Relaxed surfaces of BiSe3Y4 (Pm-3m)

Miller indices refer to the conventional cell with roughly a = 5.9 Å. A slab's termination, or an adsorbate's site, needn't be the most stable one. Unless it was free, the lattice is the bulk crystal's, which may come from another functional.

A (100) slab (3 Bi, 9 Se and 12 Y atoms), relaxed in r2SCAN+rVV10 with the first 8 atoms held:
24
Lattice="5.9012 0 0 0 5.9012 0 0 0 30.053" pbc="T T F"
Bi 0 0 13.551
Y 2.951 0 13.551
Y 0 2.951 13.551
Se 2.951 2.951 13.551
Y 0 0 16.502
Se 2.951 0 16.502
Se 0 2.951 16.502
Y 2.951 2.951 16.502
Bi 0 0 7.109
Se 2.951 2.951 7.724
Y 2.951 0 7.942
Y 0 2.951 7.942
Y 0 0 10.442
Y 2.951 2.951 10.621
Se 2.951 0 10.713
Se 0 2.951 10.713
Se 2.951 2.951 19.332
Bi 0 0 19.437
Y 2.951 0 19.534
Y 0 2.951 19.534
Y 2.951 2.951 22.085
Y 0 0 22.347
Se 2.951 0 22.556
Se 0 2.951 22.556
